Relaxed structures: F-43m BP(110) on Pm-3m PbTiO3(110)

3 cells of BP(110) on 2 of PbTiO3(110), with [1-1-2] along [1-10]; the film is strained by +0.2% and +0.2% in the plane and +0.1% along its normal. The learned potential PET-MAD placed the film on the substrate, for up to three pairs of terminations. DFT then relaxed up to 6 Å on each side of the interface, with the rest of the substrate held and the rest of the film rigid, and the same atoms of each slab alone.

The interface (42 B, 42 O, 42 P, 14 Pb and 14 Ti atoms), relaxed in r2SCAN+rVV10:
154
Lattice="0 5.5573 0 -7.8592 0 0 0 0 56" pbc="T T F"
O -5.882 3.833 7.181
O -1.952 3.833 7.181
Pb -7.841 4.952 7.639
Pb -3.912 4.952 7.639
O -7.85 2.857 8.635
O -3.921 2.857 8.635
Ti -5.879 2.837 8.814
Ti -1.95 2.837 8.814
O -5.886 1.226 9.791
O -1.956 1.226 9.791
O -5.897 4.083 10.087
O -1.967 4.083 10.087
Ti -5.807 0.149 11.29
Ti -1.877 0.149 11.29
O -3.938 5.512 11.429
O -0.008 5.512 11.429
Pb -7.815 3.034 11.507
Pb -3.885 3.034 11.507
O -5.894 1.389 12.749
O -1.965 1.389 12.749
O -5.894 4.168 12.749
O -1.965 4.168 12.749
Pb -3.93 0 14.138
Pb 0 0 14.138
Ti -5.894 2.779 14.138
O -3.93 2.779 14.138
Ti -1.965 2.779 14.138
O 0 2.779 14.138
O -5.894 1.389 15.528
O -1.965 1.389 15.528
O -5.894 4.168 15.528
O -1.965 4.168 15.528
Ti -5.894 0 16.917
O -3.93 0 16.917
Ti -1.965 0 16.917
O 0 0 16.917
Pb -3.93 2.779 16.917
Pb 0 2.779 16.917
O -5.894 1.389 18.306
O -1.965 1.389 18.306
O -5.894 4.168 18.306
O -1.965 4.168 18.306
Pb -3.93 0 19.696
Pb 0 0 19.696
Ti -5.894 2.779 19.696
O -3.93 2.779 19.696
Ti -1.965 2.779 19.696
O 0 2.779 19.696
O -5.978 1.364 21.057
O -1.946 1.425 21.114
O -2.003 4.192 21.076
O -5.907 4.124 21.169
O -3.965 0.117 22.36
Pb -7.755 2.723 22.395
Pb -3.83 2.724 22.447
Ti -1.877 0.005 22.456
Ti -5.787 5.542 22.499
O -0.033 5.501 22.497
O -5.941 1.514 23.787
O -2.221 4.221 23.844
O -2.003 1.375 23.912
O -5.749 4.393 24.08
O -0.045 3.05 24.926
Ti -5.785 2.774 25.108
Ti -1.865 2.881 25.074
O -3.924 2.676 25.255
Pb -7.8 5.471 25.447
Pb -3.694 0.063 25.542
O -1.837 4.284 26.517
O -6.331 2.163 26.735
P -1.293 1.779 27.733
B -2.001 3.649 27.831
B -7.092 1.733 27.859
P -3.946 3.595 28.032
P -6.573 5.382 27.962
B -4.706 5.265 28.219
B -1.94 0.854 29.406
P -3.897 0.858 29.478
B -4.647 2.639 29.549
P -6.58 2.654 29.524
B -7.247 4.482 29.542
P -1.324 4.545 29.454
B -7.23 1.731 31.101
P -1.324 1.758 31.055
P -3.944 3.602 31.106
B -1.986 3.612 31.063
P -6.561 5.447 31.098
B -4.595 5.444 31.092
P -3.939 0.826 32.688
B -1.98 0.828 32.67
P -6.566 2.672 32.691
B -4.602 2.672 32.699
B -7.219 4.523 32.694
P -1.325 4.53 32.676
B -7.219 1.748 34.288
P -1.324 1.749 34.287
P -3.944 3.601 34.287
B -1.98 3.601 34.288
P -6.563 5.454 34.287
B -4.6 5.453 34.288
P -3.944 0.823 35.889
B -1.98 0.822 35.889
P -6.563 2.675 35.889
B -4.6 2.675 35.889
B -7.219 4.527 35.889
P -1.324 4.528 35.889
B -7.219 1.748 37.49
P -1.324 1.749 37.49
P -3.944 3.601 37.49
B -1.98 3.601 37.49
P -6.563 5.454 37.49
B -4.6 5.453 37.49
P -3.944 0.823 39.092
B -1.98 0.822 39.092
P -6.563 2.675 39.092
B -4.6 2.675 39.092
B -7.219 4.527 39.092
P -1.324 4.528 39.092
B -7.219 1.748 40.693
P -1.324 1.749 40.693
P -3.944 3.601 40.693
B -1.98 3.601 40.693
P -6.563 5.454 40.693
B -4.6 5.453 40.693
P -3.944 0.823 42.294
B -1.98 0.822 42.294
P -6.563 2.675 42.294
B -4.6 2.675 42.294
B -7.219 4.527 42.294
P -1.324 4.528 42.294
B -7.219 1.748 43.896
P -1.324 1.749 43.896
P -3.944 3.601 43.896
B -1.98 3.601 43.896
P -6.563 5.454 43.896
B -4.6 5.453 43.896
P -3.946 0.821 45.499
B -1.981 0.82 45.487
P -6.565 2.674 45.499
B -4.601 2.673 45.487
B -7.221 4.525 45.487
P -1.326 4.526 45.499
B -7.217 1.753 47.118
P -1.307 1.777 47.096
P -3.926 3.629 47.096
B -1.978 3.605 47.118
P -6.546 5.482 47.096
B -4.598 5.457 47.118
B -2.118 0.635 48.363
B -4.738 2.487 48.363
B -7.357 4.34 48.363
P -3.97 0.792 48.831
P -6.59 2.644 48.831
P -1.351 4.497 48.831

The strained slab of F-43m BP(110) alone (42 B and 42 P atoms), relaxed in r2SCAN+rVV10:
84
Lattice="0 5.5573 0 -7.8592 0 0 0 0 34.56" pbc="T T F"
P -1.341 1.73 6.737
P -3.961 3.583 6.737
P -6.58 5.435 6.737
B -7.347 1.573 7.21
B -2.107 3.425 7.211
B -4.727 5.278 7.21
B -1.962 0.848 8.461
P -3.91 0.873 8.468
P -6.53 2.725 8.467
B -4.582 2.7 8.461
B -7.202 4.553 8.461
P -1.29 4.577 8.467
B -7.204 1.771 10.082
P -1.307 1.775 10.065
P -3.927 3.627 10.066
B -1.965 3.624 10.082
P -6.546 5.48 10.065
B -4.585 5.476 10.082
P -3.924 0.852 11.675
B -1.96 0.851 11.673
P -6.545 2.704 11.675
B -4.58 2.703 11.673
B -7.2 4.556 11.673
P -1.305 4.557 11.675
B -7.202 1.775 13.275
P -1.307 1.776 13.275
P -3.927 3.628 13.275
B -1.963 3.627 13.275
P -6.546 5.48 13.275
B -4.583 5.48 13.275
P -3.927 0.849 14.876
B -1.963 0.849 14.876
P -6.546 2.702 14.876
B -4.583 2.701 14.876
B -7.202 4.553 14.876
P -1.307 4.554 14.876
B -7.202 1.775 16.478
P -1.307 1.776 16.478
P -3.927 3.628 16.478
B -1.963 3.627 16.478
P -6.546 5.48 16.478
B -4.583 5.48 16.478
P -3.927 0.849 18.079
B -1.963 0.849 18.079
P -6.546 2.702 18.079
B -4.583 2.701 18.079
B -7.202 4.553 18.079
P -1.307 4.554 18.079
B -7.202 1.775 19.681
P -1.307 1.776 19.68
P -3.927 3.628 19.68
B -1.963 3.627 19.681
P -6.546 5.48 19.68
B -4.583 5.48 19.681
P -3.927 0.849 21.282
B -1.963 0.849 21.282
P -6.546 2.702 21.282
B -4.583 2.701 21.282
B -7.202 4.553 21.282
P -1.307 4.554 21.282
B -7.202 1.775 22.883
P -1.307 1.776 22.883
P -3.927 3.628 22.883
B -1.963 3.627 22.883
P -6.546 5.48 22.883
B -4.583 5.48 22.883
P -3.929 0.848 24.486
B -1.964 0.847 24.475
P -6.549 2.7 24.486
B -4.584 2.699 24.475
B -7.204 4.552 24.475
P -1.309 4.553 24.486
B -7.2 1.779 26.106
P -1.29 1.803 26.083
B -1.961 3.632 26.106
P -3.909 3.656 26.083
P -6.529 5.508 26.083
B -4.581 5.484 26.106
B -2.101 0.661 27.35
B -4.721 2.514 27.35
B -7.34 4.366 27.35
P -3.954 0.819 27.819
P -6.573 2.671 27.819
P -1.334 4.523 27.819
